Relaxed crystal structures

BiSc2F3 (P63/mmc), relaxed in r2SCAN+rVV10:
{"group": "P6_3/mmc", "cell": {"a": 3.788, "c": 16.181}, "sites": [["Bi", "2a", 0, 0, 0], ["Sc", "4f", "1/3", "2/3", 0.125], ["F", "2c", "1/3", "2/3", 0.25], ["F", "4f", "1/3", "2/3", 0.6536]]}

BiSc2F3 (P4mm), relaxed in r2SCAN+rVV10:
{"group": "P4mm", "cell": {"a": 4.083, "c": 14.433}, "sites": [["Sc", "1a", 0, 0, 0], ["Bi", "1b", 0.5, 0.5, -0.0029], ["Bi", "1a", 0, 0, 0.2305], ["Sc", "1b", 0.5, 0.5, 0.197], ["Sc", "1a", 0, 0, 0.4445], ["F", "2c", 0.5, 0, 0.4437], ["F", "1a", 0, 0, 0.5819], ["Sc", "1a", 0, 0, 0.7227], ["F", "2c", 0.5, 0, 0.7202], ["F", "1a", 0, 0, 0.8603]]}

BiSc2F3 (Cmcm), relaxed in r2SCAN+rVV10:
{"group": "Cmcm", "cell": {"a": 4.052, "b": 27.264, "c": 4.156}, "sites": [["Sc", "4c", 0, 0.0505, 0.25], ["F", "4c", 0, 0.9689, 0.25], ["F", "4c", 0, 0.5422, 0.25], ["F", "4c", 0, 0.1189, 0.25], ["Sc", "4c", 0, 0.1995, 0.25], ["Bi", "4c", 0, 0.3112, 0.25]]}

BiSc3F6 (Cmcm), relaxed in r2SCAN+rVV10:
{"group": "Cmcm", "cell": {"a": 4.061, "b": 44.268, "c": 4.086}, "sites": [["Sc", "4c", 0, 0.0313, 0.25], ["F", "4c", 0, 0.9812, 0.25], ["F", "4c", 0, 0.528, 0.25], ["F", "4c", 0, 0.0749, 0.25], ["Sc", "4c", 0, 0.1228, 0.25], ["F", "4c", 0, 0.619, 0.25], ["F", "4c", 0, 0.881, 0.25], ["F", "4c", 0, 0.1661, 0.25], ["Sc", "4c", 0, 0.2136, 0.25], ["Bi", "4c", 0, 0.2833, 0.25]]}

BiSc2F3 (I4mm), relaxed in r2SCAN+rVV10:
{"group": "I4mm", "cell": {"a": 4.096, "c": 183.77}, "sites": [["Sc", "2a", 0, 0, 0], ["Sc", "2a", 0, 0, 0.5172], ["Sc", "2a", 0, 0, 0.0336], ["Sc", "2a", 0, 0, 0.5503], ["Sc", "2a", 0, 0, 0.0667], ["Sc", "2a", 0, 0, 0.5832], ["Sc", "2a", 0, 0, 0.0996], ["Sc", "2a", 0, 0, 0.6162], ["Sc", "2a", 0, 0, 0.1325], ["Sc", "2a", 0, 0, 0.6492], ["Sc", "2a", 0, 0, 0.1651], ["Sc", "2a", 0, 0, 0.6822], ["Sc", "2a", 0, 0, 0.197], ["Bi", "2a", 0, 0, 0.501], ["Bi", "2a", 0, 0, 0.0173], ["Bi", "2a", 0, 0, 0.5339], ["Bi", "2a", 0, 0, 0.0503], ["Bi", "2a", 0, 0, 0.5668], ["Bi", "2a", 0, 0, 0.0832], ["Bi", "2a", 0, 0, 0.5997], ["Bi", "2a", 0, 0, 0.1161], ["Bi", "2a", 0, 0, 0.6326], ["Bi", "2a", 0, 0, 0.1489], ["Bi", "2a", 0, 0, 0.6657], ["Bi", "2a", 0, 0, 0.1814], ["Bi", "2a", 0, 0, 0.6996], ["Sc", "2a", 0, 0, 0.7163], ["Sc", "2a", 0, 0, 0.7381], ["Sc", "2a", 0, 0, 0.7599], ["Sc", "2a", 0, 0, 0.7818], ["Sc", "2a", 0, 0, 0.8036], ["Sc", "2a", 0, 0, 0.8254], ["Sc", "2a", 0, 0, 0.8473], ["Sc", "2a", 0, 0, 0.8691], ["Sc", "2a", 0, 0, 0.8909], ["Sc", "2a", 0, 0, 0.9127], ["Sc", "2a", 0, 0, 0.9346], ["Sc", "2a", 0, 0, 0.9564], ["Sc", "2a", 0, 0, 0.9782], ["F", "4b", 0, 0.5, 0.7163], ["F", "4b", 0, 0.5, 0.738], ["F", "4b", 0, 0.5, 0.7599], ["F", "4b", 0, 0.5, 0.7817], ["F", "4b", 0, 0.5, 0.8035], ["F", "4b", 0, 0.5, 0.8253], ["F", "4b", 0, 0.5, 0.8472], ["F", "4b", 0, 0.5, 0.869], ["F", "4b", 0, 0.5, 0.8908], ["F", "4b", 0, 0.5, 0.9127], ["F", "4b", 0, 0.5, 0.9345], ["F", "4b", 0, 0.5, 0.9563], ["F", "4b", 0, 0.5, 0.9782], ["F", "2a", 0, 0, 0.7271], ["F", "2a", 0, 0, 0.749], ["F", "2a", 0, 0, 0.7708], ["F", "2a", 0, 0, 0.7926], ["F", "2a", 0, 0, 0.8145], ["F", "2a", 0, 0, 0.8363], ["F", "2a", 0, 0, 0.8581], ["F", "2a", 0, 0, 0.8799], ["F", "2a", 0, 0, 0.9018], ["F", "2a", 0, 0, 0.9236], ["F", "2a", 0, 0, 0.9454], ["F", "2a", 0, 0, 0.9673], ["F", "2a", 0, 0, 0.9891]]}

BiSc2F3 (P2/m), relaxed in r2SCAN+rVV10:
{"group": "P2/m", "cell": {"a": 5.881, "b": 4.052, "c": 15.576, "beta": 97.65}, "sites": [["Sc", "1b", 0, 0.5, 0], ["Bi", "1e", 0.5, 0.5, 0], ["Sc", "2m", 0.5573, 0, 0.1348], ["Bi", "2m", 0.0623, 0, 0.1457], ["F", "2m", 0.6203, 0, 0.2638], ["Sc", "2m", 0.9445, 0, 0.3299], ["F", "2n", 0.9458, 0.5, 0.3326], ["F", "2m", 0.7734, 0, 0.4342], ["F", "2m", 0.2662, 0, 0.3922], ["Sc", "1g", 0.5, 0, 0.5], ["F", "1h", 0.5, 0.5, 0.5]]}

BiSc2F3 (C2/m), relaxed in r2SCAN+rVV10:
{"group": "C2/m", "cell": {"a": 8.443, "b": 3.929, "c": 6.215, "beta": 95.45}, "sites": [["Bi", "2a", 0, 0, 0], ["Sc", "4i", 0.3142, 0, 0.2812], ["F", "4i", 0.7863, 0, 0.4004], ["F", "2d", 0.5, 0, 0.5]]}

BiSc2F3 (Amm2), relaxed in r2SCAN+rVV10:
{"group": "Amm2", "cell": {"a": 4.107, "b": 4.054, "c": 27.913}, "sites": [["Sc", "2a", 0, 0, 0], ["Bi", "2b", 0.5, 0, 0.5014], ["Bi", "2a", 0, 0, 0.1173], ["Sc", "2b", 0.5, 0, 0.6055], ["Sc", "2a", 0, 0, 0.7129], ["F", "2a", 0, 0, 0.2271], ["F", "2b", 0.5, 0, 0.7002], ["F", "2a", 0, 0, 0.7839], ["Sc", "2a", 0, 0, 0.8566], ["F", "2a", 0, 0, 0.3557], ["F", "2b", 0.5, 0, 0.855], ["F", "2a", 0, 0, 0.9278]]}

BiSc2F3 (Cmcm), relaxed in r2SCAN+rVV10:
{"group": "Cmcm", "cell": {"a": 3.926, "b": 8.434, "c": 12.522}, "sites": [["Bi", "4c", 0, 0.5306, 0.25], ["Sc", "8f", 0, 0.8297, 0.1083], ["F", "8f", 0, 0.2919, 0.0509], ["F", "4a", 0, 0, 0]]}

BiSc2F3 (P2/m), relaxed in r2SCAN+rVV10:
{"group": "P2/m", "cell": {"a": 5.877, "b": 4.065, "c": 64.67, "beta": 91.92}, "sites": [["Bi", "1a", 0, 0, 0], ["Sc", "1d", 0.5, 0, 0], ["Sc", "2n", 0.0123, 0.5, 0.0336], ["Bi", "2n", 0.5123, 0.5, 0.0335], ["Sc", "2m", 0.5246, 0, 0.067], ["Bi", "2m", 0.0247, 0, 0.0672], ["Sc", "2n", 0.0369, 0.5, 0.1009], ["Bi", "2n", 0.5368, 0.5, 0.1005], ["Sc", "2m", 0.5495, 0, 0.1336], ["Bi", "2m", 0.0497, 0, 0.1346], ["Sc", "2n", 0.0608, 0.5, 0.1688], ["Bi", "2n", 0.5606, 0.5, 0.1671], ["Sc", "2m", 0.5823, 0, 0.1991], ["Bi", "2m", 0.0848, 0, 0.2028], ["F", "2m", 0.6067, 0, 0.2299], ["Sc", "2m", 0.9092, 0, 0.2464], ["F", "2n", 0.9107, 0.5, 0.2469], ["Sc", "2m", 0.4227, 0, 0.2878], ["F", "2n", 0.4196, 0.5, 0.2878], ["Sc", "2m", 0.9366, 0, 0.3299], ["F", "2n", 0.9379, 0.5, 0.3298], ["Sc", "2m", 0.4534, 0, 0.3723], ["F", "2n", 0.4525, 0.5, 0.3722], ["Sc", "2m", 0.9683, 0, 0.4148], ["F", "2n", 0.9688, 0.5, 0.4148], ["Sc", "2m", 0.4844, 0, 0.4574], ["F", "2n", 0.4841, 0.5, 0.4574], ["Sc", "1c", 0, 0, 0.5], ["F", "1f", 0, 0.5, 0.5], ["F", "2m", 0.7027, 0, 0.2707], ["F", "2m", 0.2057, 0, 0.2628], ["F", "2m", 0.6485, 0, 0.312], ["F", "2m", 0.1475, 0, 0.3058], ["F", "2m", 0.7224, 0, 0.3536], ["F", "2m", 0.2186, 0, 0.3487], ["F", "2m", 0.6894, 0, 0.3957], ["F", "2m", 0.1893, 0, 0.3915], ["F", "2m", 0.7466, 0, 0.438], ["F", "2m", 0.2445, 0, 0.4343], ["F", "2m", 0.7247, 0, 0.4804], ["F", "2m", 0.2237, 0, 0.477]]}

BiSc2F3 (P4/nmm), relaxed in r2SCAN+rVV10:
{"group": "P4/nmm", "origin": 1, "cell": {"a": 3.782, "c": 12.776}, "sites": [["F", "2a", 0, 0, 0], ["Sc", "2c", 0, 0.5, 0.1058], ["F", "4f", 0, 0, 0.1908], ["Sc", "2c", 0, 0.5, 0.6809], ["Bi", "2c", 0, 0.5, 0.4182]]}

BiSc2F3 (P-1), relaxed in r2SCAN+rVV10:
{"group": "P-1", "cell": {"a": 4.134, "b": 6.018, "c": 32.742, "alpha": 85.21, "beta": 89.76, "gamma": 89.18}, "sites": [["Bi", "2i", 0.241, 0.1397, 0.2302], ["Bi", "2i", 0.2513, 0.3226, 0.8358], ["Bi", "2i", 0.2457, 0.2051, 0.0986], ["Bi", "2i", 0.2496, 0.2645, 0.9673], ["Sc", "2i", 0.1676, 0.2039, 0.319], ["Sc", "2i", 0.1742, 0.2481, 0.5576], ["Sc", "2i", 0.2488, 0.7049, 0.0982], ["Sc", "2i", 0.2521, 0.7645, 0.9671], ["Sc", "2i", 0.2582, 0.8213, 0.8356], ["Sc", "2i", 0.247, 0.6351, 0.2303], ["Sc", "2i", 0.3283, 0.229, 0.4385], ["Sc", "2i", 0.3287, 0.2662, 0.6763], ["F", "2i", 0.1095, 0.5173, 0.4192], ["F", "2i", 0.1287, 0.5599, 0.6585], ["F", "2i", 0.1778, 0.851, 0.3306], ["F", "2i", 0.1741, 0.2051, 0.4973], ["F", "2i", 0.1834, 0.8945, 0.5667], ["F", "2i", 0.1685, 0.304, 0.7338], ["F", "2i", 0.3176, 0.8751, 0.4475], ["F", "2i", 0.328, 0.1889, 0.3781], ["F", "2i", 0.3143, 0.9174, 0.6845], ["F", "2i", 0.3296, 0.2248, 0.6162], ["F", "2i", 0.3624, 0.5108, 0.2969], ["F", "2i", 0.3917, 0.535, 0.539]]}

BiSc2F3 (P2/m), relaxed in r2SCAN+rVV10:
{"group": "P2/m", "cell": {"a": 5.875, "b": 4.046, "c": 63.571, "beta": 92.38}, "sites": [["Bi", "1a", 0, 0, 0], ["Sc", "1d", 0.5, 0, 0], ["Sc", "2n", 0.0155, 0.5, 0.0343], ["Bi", "2n", 0.5154, 0.5, 0.0342], ["Sc", "2m", 0.5309, 0, 0.0684], ["Bi", "2m", 0.031, 0, 0.0687], ["Sc", "2n", 0.0465, 0.5, 0.103], ["Bi", "2n", 0.5463, 0.5, 0.1025], ["Sc", "2m", 0.5621, 0, 0.1366], ["Bi", "2m", 0.0623, 0, 0.1376], ["Sc", "2n", 0.0755, 0.5, 0.1723], ["Bi", "2n", 0.5759, 0.5, 0.1707], ["Sc", "2m", 0.6048, 0, 0.2063], ["Bi", "2m", 0.1086, 0, 0.2084], ["F", "2n", 0.6014, 0.5, 0.2197], ["Sc", "2n", 0.8819, 0.5, 0.2403], ["F", "2m", 0.7409, 0, 0.2403], ["F", "2n", 0.1637, 0.5, 0.259], ["F", "2n", 0.6762, 0.5, 0.2652], ["Sc", "2n", 0.4042, 0.5, 0.2833], ["F", "2m", 0.3968, 0, 0.283], ["Sc", "2n", 0.9215, 0.5, 0.3264], ["F", "2m", 0.9217, 0, 0.3263], ["Sc", "2n", 0.4418, 0.5, 0.3697], ["F", "2m", 0.441, 0, 0.3696], ["Sc", "2n", 0.9608, 0.5, 0.4131], ["F", "2m", 0.9612, 0, 0.4131], ["Sc", "2n", 0.4806, 0.5, 0.4565], ["F", "2m", 0.4803, 0, 0.4565], ["Sc", "1f", 0, 0.5, 0.5], ["F", "1c", 0, 0, 0.5], ["F", "2n", 0.137, 0.5, 0.3025], ["F", "2n", 0.6354, 0.5, 0.3075], ["F", "2n", 0.2007, 0.5, 0.3461], ["F", "2n", 0.7047, 0.5, 0.3502], ["F", "2n", 0.1827, 0.5, 0.3897], ["F", "2n", 0.6832, 0.5, 0.3932], ["F", "2n", 0.2362, 0.5, 0.4332], ["F", "2n", 0.7382, 0.5, 0.4365], ["F", "2n", 0.224, 0.5, 0.4768], ["F", "2n", 0.7252, 0.5, 0.4798]]}
